Relaxed structures from a DFT study of CHCHCHCHCH adsorbed on Si-terminated NbSi2(10-12)

They can include metastable forms and reference structures, such as a clean host or a free molecule. Learned potentials proposed many of the starting structures, and made any amorphous part.

A slab (C5H5Nb27Si60), relaxed in rev-vdW-DF2 with the first 45 atoms held:
97
Lattice="14.3393 0 0 -4.658 10.7008 0 0 0 22.5" pbc="T T F"
Si 10.837 1.617 6
Si 6.56 2.243 6.037
Si -0.275 5.184 6
Si 9.787 5.81 6.037
Si 2.952 8.751 6
Si -1.325 9.377 6.037
Si 13.782 0.504 6.487
Si 2.67 4.071 6.487
Si 5.897 7.638 6.487
Nb 8.364 0.541 6.881
Si 4.105 1.081 6.863
Nb 11.592 4.108 6.881
Si 7.332 4.648 6.863
Nb 0.479 7.674 6.881
Si 10.559 8.215 6.863
Nb 0.284 2.986 7.313
Nb 3.511 6.553 7.313
Nb 6.738 10.12 7.313
Nb 1.702 0.082 7.744
Nb 4.929 3.648 7.744
Nb 8.156 7.215 7.744
Si 9.119 3.031 7.763
Si -1.993 6.598 7.763
Si 1.234 10.165 7.763
Si 12.238 1.901 8.138
Si 1.126 5.468 8.138
Si 4.353 9.035 8.138
Si 6.803 2.023 8.588
Si 2.526 2.649 8.626
Si 10.03 5.59 8.588
Si 5.753 6.216 8.626
Si -1.082 9.157 8.588
Si 8.981 9.783 8.626
Si 9.748 0.911 9.076
Si -1.364 4.478 9.076
Si 1.863 8.045 9.076
Nb 4.331 0.947 9.47
Si 0.071 1.487 9.451
Nb 7.558 4.514 9.47
Si 3.298 5.054 9.451
Nb 10.785 8.081 9.47
Si 6.525 8.621 9.451
Nb 10.589 3.393 9.901
Nb -0.523 6.96 9.901
Nb 2.704 10.526 9.901
Nb 12 0.494 10.306
Nb 0.901 4.051 10.342
Si 8.316 7 10.319
Nb 4.124 7.627 10.31
Si -2.807 10.557 10.316
Si 5.101 3.429 10.354
Si 8.224 2.261 10.733
Si 11.459 5.874 10.702
Si 0.336 9.439 10.704
Si 2.793 2.436 11.147
Si 12.842 3.052 11.17
Si 5.977 6.015 11.242
Si 1.733 6.628 11.19
Si 4.95 10.193 11.164
Si 9.178 9.572 11.254
Si 5.693 1.314 11.683
Si 8.951 4.915 11.657
Si -2.191 8.456 11.711
Nb 6.77 8.526 12.03
Nb 0.303 1.367 12.058
Nb 3.557 4.944 12.073
Si 10.44 1.938 12.185
Si -0.663 5.478 12.176
Si 2.618 8.992 12.178
Nb 3.344 0.193 12.393
Nb 9.808 7.342 12.411
Nb 6.597 3.769 12.509
Nb 11.212 4.474 12.847
Nb 0.068 7.977 12.837
Si 12.23 0.301 12.933
Si 4.417 7.401 12.94
Nb 7.922 0.956 13.005
Si 1.229 3.743 13.012
Si 7.488 6.225 13.18
Si -3.707 9.75 13.216
Si 3.368 2.551 13.482
Si 1.03 10.261 13.479
Si 12.944 2.727 13.581
Si 1.574 6.087 13.595
Si -2.195 6.856 13.596
Si 5.037 9.816 13.563
Si 8.994 3.413 13.699
C 4.643 3.909 13.973
H 4.216 4.896 14.269
H 5.398 1.589 14.642
C 6.268 2.261 14.714
C 5.846 3.628 14.717
C 8.724 2.16 15.037
C 7.447 1.659 15.29
H 6.289 4.358 15.398
H 9.584 1.743 15.573
H 7.297 0.812 15.97

A slab (C5H5Nb27Si60), relaxed in rev-vdW-DF2 with the first 45 atoms held:
97
Lattice="14.3393 0 0 -4.658 10.7008 0 0 0 22.5" pbc="T T F"
Si 10.837 1.617 6
Si 6.56 2.243 6.037
Si -0.275 5.184 6
Si 9.787 5.81 6.037
Si 2.952 8.751 6
Si -1.325 9.377 6.037
Si 13.782 0.504 6.487
Si 2.67 4.071 6.487
Si 5.897 7.638 6.487
Nb 8.364 0.541 6.881
Si 4.105 1.081 6.863
Nb 11.592 4.108 6.881
Si 7.332 4.648 6.863
Nb 0.479 7.674 6.881
Si 10.559 8.215 6.863
Nb 0.284 2.986 7.313
Nb 3.511 6.553 7.313
Nb 6.738 10.12 7.313
Nb 1.702 0.082 7.744
Nb 4.929 3.648 7.744
Nb 8.156 7.215 7.744
Si 9.119 3.031 7.763
Si -1.993 6.598 7.763
Si 1.234 10.165 7.763
Si 12.238 1.901 8.138
Si 1.126 5.468 8.138
Si 4.353 9.035 8.138
Si 6.803 2.023 8.588
Si 2.526 2.649 8.626
Si 10.03 5.59 8.588
Si 5.753 6.216 8.626
Si -1.082 9.157 8.588
Si 8.981 9.783 8.626
Si 9.748 0.911 9.076
Si -1.364 4.478 9.076
Si 1.863 8.045 9.076
Nb 4.331 0.947 9.47
Si 0.071 1.487 9.451
Nb 7.558 4.514 9.47
Si 3.298 5.054 9.451
Nb 10.785 8.081 9.47
Si 6.525 8.621 9.451
Nb 10.589 3.393 9.901
Nb -0.523 6.96 9.901
Nb 2.704 10.526 9.901
Nb 12.005 0.486 10.296
Si 5.104 3.438 10.348
Nb 0.879 4.072 10.301
Si 8.313 7.005 10.315
Nb 4.133 7.618 10.316
Si -2.81 10.546 10.311
Si 8.206 2.302 10.715
Si 11.448 5.869 10.697
Si 0.34 9.424 10.706
Si 2.678 2.396 11.119
Si 12.847 3.073 11.171
Si 1.72 6.646 11.196
Si 9.186 9.561 11.247
Si 4.951 10.181 11.151
Si 5.96 5.972 11.355
Si 5.721 1.303 11.707
Si 8.905 4.9 11.708
Si -2.172 8.465 11.705
Nb 0.312 1.376 12.033
Nb 3.505 4.944 12.027
Nb 6.763 8.517 12.033
Si 10.531 1.837 12.135
Si -0.647 5.457 12.209
Si 2.542 9.055 12.238
Nb 3.327 0.215 12.398
Nb 9.825 7.334 12.389
Nb 6.571 3.704 12.593
Nb 11.21 4.449 12.843
Si 12.306 0.225 12.937
Nb 7.993 0.899 12.917
Si 1.167 3.761 12.947
Nb 0.077 8.006 12.853
Si 4.335 7.379 12.953
Si 3.948 2.649 13.11
Si -3.682 9.762 13.209
Si 7.516 6.37 13.302
Si 9.082 3.202 13.501
Si 5.035 9.796 13.548
Si 12.852 2.627 13.572
Si 1.6 6.088 13.595
Si -2.19 6.857 13.586
Si 0.881 10.386 13.686
C 7.262 4.989 14.523
C 6.705 0.501 14.878
C 6.055 4.312 14.851
H 5.117 4.877 14.855
C 5.922 2.91 14.954
H 8.2 4.669 15.015
C 6.935 1.88 15.109
H 4.904 2.552 15.174
H 2.689 10.516 15.443
H 7.8 2.144 15.733

A slab (C5H5Nb27Si60), relaxed in rev-vdW-DF2 with the first 45 atoms held:
97
Lattice="14.3393 0 0 -4.658 10.7008 0 0 0 22.5" pbc="T T F"
Si 10.837 1.617 6
Si 6.56 2.243 6.037
Si -0.275 5.184 6
Si 9.787 5.81 6.037
Si 2.952 8.751 6
Si -1.325 9.377 6.037
Si 13.782 0.504 6.487
Si 2.67 4.071 6.487
Si 5.897 7.638 6.487
Nb 8.364 0.541 6.881
Si 4.105 1.081 6.863
Nb 11.592 4.108 6.881
Si 7.332 4.648 6.863
Nb 0.479 7.674 6.881
Si 10.559 8.215 6.863
Nb 0.284 2.986 7.313
Nb 3.511 6.553 7.313
Nb 6.738 10.12 7.313
Nb 1.702 0.082 7.744
Nb 4.929 3.648 7.744
Nb 8.156 7.215 7.744
Si 9.119 3.031 7.763
Si -1.993 6.598 7.763
Si 1.234 10.165 7.763
Si 12.238 1.901 8.138
Si 1.126 5.468 8.138
Si 4.353 9.035 8.138
Si 6.803 2.023 8.588
Si 2.526 2.649 8.626
Si 10.03 5.59 8.588
Si 5.753 6.216 8.626
Si -1.082 9.157 8.588
Si 8.981 9.783 8.626
Si 9.748 0.911 9.076
Si -1.364 4.478 9.076
Si 1.863 8.045 9.076
Nb 4.331 0.947 9.47
Si 0.071 1.487 9.451
Nb 7.558 4.514 9.47
Si 3.298 5.054 9.451
Nb 10.785 8.081 9.47
Si 6.525 8.621 9.451
Nb 10.589 3.393 9.901
Nb -0.523 6.96 9.901
Nb 2.704 10.526 9.901
Nb 12.009 0.485 10.292
Nb 0.888 4.069 10.311
Si 8.326 6.995 10.325
Nb 4.122 7.619 10.299
Si -2.806 10.55 10.317
Si 5.101 3.428 10.36
Si 8.214 2.301 10.741
Si 11.436 5.87 10.708
Si 0.33 9.425 10.703
Si 4.943 10.178 11.149
Si 2.706 2.414 11.162
Si 12.85 3.073 11.173
Si 1.718 6.652 11.194
Si 9.191 9.553 11.237
Si 5.966 5.986 11.294
Si 5.715 1.317 11.726
Si -2.189 8.465 11.713
Si 8.858 4.911 11.786
Nb 0.309 1.372 12.035
Nb 3.508 4.954 12.017
Nb 6.761 8.517 12.014
Si 10.533 1.836 12.121
Si -0.65 5.449 12.208
Si 2.532 9.036 12.213
Nb 3.327 0.22 12.414
Nb 9.805 7.332 12.431
Nb 6.548 3.731 12.629
Nb 11.194 4.437 12.846
Nb 0.066 7.998 12.843
Si 12.307 0.22 12.928
Nb 8.009 0.858 12.915
Si 4.334 7.401 12.913
Si 1.195 3.746 12.958
Si 4.012 2.666 13.165
Si -3.708 9.765 13.217
Si 7.453 6.401 13.328
Si 9.068 3.15 13.508
Si 5.111 9.83 13.542
Si 12.822 2.607 13.572
Si 1.605 6.088 13.584
Si -2.197 6.842 13.578
Si 0.89 10.359 13.657
C 6.516 5.267 14.452
H 5.464 5.488 14.659
C 6.746 0.286 14.917
C 7.072 4.054 14.937
C 6.39 2.811 14.972
C 7.151 1.58 15.247
H 5.323 2.798 15.216
H 8.137 4.054 15.246
H 2.638 10.176 15.409
H 7.968 1.674 15.975

A slab (C5H5Nb27Si60), relaxed in rev-vdW-DF2 with the first 45 atoms held:
97
Lattice="14.3393 0 0 -4.658 10.7008 0 0 0 22.5" pbc="T T F"
Si 10.837 1.617 6
Si 6.56 2.243 6.037
Si -0.275 5.184 6
Si 9.787 5.81 6.037
Si 2.952 8.751 6
Si -1.325 9.377 6.037
Si 13.782 0.504 6.487
Si 2.67 4.071 6.487
Si 5.897 7.638 6.487
Nb 8.364 0.541 6.881
Si 4.105 1.081 6.863
Nb 11.592 4.108 6.881
Si 7.332 4.648 6.863
Nb 0.479 7.674 6.881
Si 10.559 8.215 6.863
Nb 0.284 2.986 7.313
Nb 3.511 6.553 7.313
Nb 6.738 10.12 7.313
Nb 1.702 0.082 7.744
Nb 4.929 3.648 7.744
Nb 8.156 7.215 7.744
Si 9.119 3.031 7.763
Si -1.993 6.598 7.763
Si 1.234 10.165 7.763
Si 12.238 1.901 8.138
Si 1.126 5.468 8.138
Si 4.353 9.035 8.138
Si 6.803 2.023 8.588
Si 2.526 2.649 8.626
Si 10.03 5.59 8.588
Si 5.753 6.216 8.626
Si -1.082 9.157 8.588
Si 8.981 9.783 8.626
Si 9.748 0.911 9.076
Si -1.364 4.478 9.076
Si 1.863 8.045 9.076
Nb 4.331 0.947 9.47
Si 0.071 1.487 9.451
Nb 7.558 4.514 9.47
Si 3.298 5.054 9.451
Nb 10.785 8.081 9.47
Si 6.525 8.621 9.451
Nb 10.589 3.393 9.901
Nb -0.523 6.96 9.901
Nb 2.704 10.526 9.901
Nb 12 0.494 10.298
Nb 0.899 4.056 10.338
Si 8.315 6.99 10.317
Nb 4.122 7.622 10.305
Si -2.797 10.559 10.319
Si 5.097 3.423 10.366
Si 8.208 2.291 10.725
Si 11.44 5.873 10.702
Si 0.339 9.42 10.696
Si 4.939 10.152 11.128
Si 2.794 2.441 11.159
Si 12.845 3.048 11.152
Si 5.967 6.018 11.247
Si 1.734 6.634 11.192
Si 9.176 9.565 11.243
Si 5.727 1.265 11.667
Si 8.918 4.873 11.712
Si -2.192 8.457 11.701
Nb 6.778 8.521 12.031
Nb 0.301 1.361 12.052
Nb 3.549 4.951 12.06
Si 10.463 1.897 12.197
Si -0.684 5.471 12.172
Si 2.551 9.018 12.18
Nb 3.339 0.198 12.413
Nb 9.801 7.333 12.4
Nb 6.547 3.78 12.538
Nb 11.202 4.454 12.848
Nb 0.057 7.969 12.81
Si 12.293 0.308 12.923
Si 4.388 7.457 12.931
Nb 7.97 0.931 12.952
Si 1.199 3.76 13.011
Si 7.47 6.231 13.187
Si -3.69 9.748 13.199
Si 3.275 2.582 13.522
Si 5.254 10.055 13.517
Si 12.95 2.75 13.567
Si 9.011 3.315 13.622
Si 1.56 6.085 13.599
Si -2.212 6.867 13.596
Si 0.945 10.215 13.671
C 4.561 3.954 13.986
H 5.341 1.718 14.179
H 4.129 4.931 14.299
C 6.162 2.304 14.616
C 5.752 3.641 14.761
C 6.868 0.058 14.934
C 7.102 1.409 15.238
H 2.794 9.977 15.426
H 6.173 4.34 15.484
H 7.81 1.728 16.007
